Relaxed crystal structures

BaRu2Ga2B (P4/mmm), relaxed in r2SCAN:
{"group": "P4/mmm", "cell": {"a": 4.221, "c": 6.106}, "sites": [["Ba", "1a", 0, 0, 0], ["Ru", "2e", 0, 0.5, 0.5], ["Ga", "2h", 0.5, 0.5, 0.2651], ["B", "1b", 0, 0, 0.5]]}

Ru4Al3B2 (P4/mmm), relaxed in r2SCAN:
{"group": "P4/mmm", "cell": {"a": 8.484, "c": 2.926}, "sites": [["Ru", "4j", 0.3239, 0.3239, 0], ["Ru", "4l", 0.2551, 0, 0], ["Al", "1b", 0, 0, 0.5], ["Al", "1d", 0.5, 0.5, 0.5], ["Al", "4o", 0.1536, 0.5, 0.5], ["B", "4k", 0.1942, 0.1942, 0.5]]}

Nb3Ru5B2 (P4/mbm), relaxed in r2SCAN:
{"group": "P4/mbm", "cell": {"a": 9.407, "c": 2.999}, "sites": [["Nb", "2a", 0, 0, 0], ["Nb", "4g", 0.1762, 0.6762, 0], ["Ru", "2c", 0, 0.5, 0.5], ["Ru", "8j", 0.0713, 0.2184, 0.5], ["B", "4g", 0.3786, 0.8786, 0]]}

YRuB2 (Pnma), relaxed in r2SCAN:
{"group": "Pnma", "cell": {"a": 5.9, "b": 5.308, "c": 6.353}, "sites": [["Y", "4c", 0.0106, 0.25, 0.1635], ["Ru", "4c", 0.1814, 0.25, 0.682], ["B", "8d", 0.1304, 0.5847, 0.4608]]}

LaRu4B4 (P42/n), relaxed in r2SCAN:
{"group": "P4_2/n", "origin": 2, "cell": {"a": 7.563, "c": 3.988}, "sites": [["La", "2a", 0.25, 0.25, 0.25], ["Ru", "8g", 0.1063, 0.6427, 0.1424], ["B", "8g", 0.0375, 0.9157, 0.1419]]}

Mg2Ru5B4 (Pbam), relaxed in r2SCAN:
{"group": "Pbam", "cell": {"a": 8.358, "b": 9.993, "c": 2.947}, "sites": [["Mg", "4g", 0.1472, 0.1849, 0], ["Ru", "2b", 0, 0, 0.5], ["Ru", "4h", 0.1056, 0.7376, 0.5], ["Ru", "4h", 0.1554, 0.4521, 0.5], ["B", "4g", 0.0399, 0.5892, 0], ["B", "4g", 0.148, 0.8974, 0]]}

La3Ru8B6 (Fmmm), relaxed in r2SCAN:
{"group": "Fmmm", "cell": {"a": 5.56, "b": 9.779, "c": 17.546}, "sites": [["La", "4a", 0, 0, 0], ["La", "8i", 0, 0, 0.181], ["Ru", "8f", 0.25, 0.25, 0.25], ["Ru", "8i", 0, 0, 0.4135], ["Ru", "16j", 0.25, 0.25, 0.0859], ["B", "8h", 0, 0.3302, 0], ["B", "16m", 0, 0.1647, 0.329]]}

CeRu3B2 (P6/mmm), relaxed in r2SCAN:
{"group": "P6/mmm", "cell": {"a": 5.511, "c": 2.998}, "sites": [["Ce", "1a", 0, 0, 0], ["Ru", "3g", 0.5, 0, 0.5], ["B", "2c", "1/3", "2/3", 0]]}

CeRuB2 (Pnma), relaxed in r2SCAN:
{"group": "Pnma", "cell": {"a": 5.903, "b": 5.377, "c": 6.452}, "sites": [["Ce", "4c", 0.002, 0.25, 0.1548], ["Ru", "4c", 0.3077, 0.25, 0.8169], ["B", "8d", 0.1222, 0.0897, 0.5388]]}

Nb7Ru6B8 (P6/m), relaxed in r2SCAN:
{"group": "P6/m", "cell": {"a": 9.548, "c": 3.111}, "sites": [["Nb", "1a", 0, 0, 0], ["Nb", "6j", 0.0863, 0.3629, 0], ["Ru", "6k", 0.1543, 0.6404, 0.5], ["B", "2c", "1/3", "2/3", 0], ["B", "6k", 0.0653, 0.8467, 0.5]]}

ThRu3B2 (P6/mmm), relaxed in r2SCAN:
{"group": "P6/mmm", "cell": {"a": 5.515, "c": 3.075}, "sites": [["Th", "1a", 0, 0, 0], ["Ru", "3g", 0.5, 0, 0.5], ["B", "2c", "1/3", "2/3", 0]]}
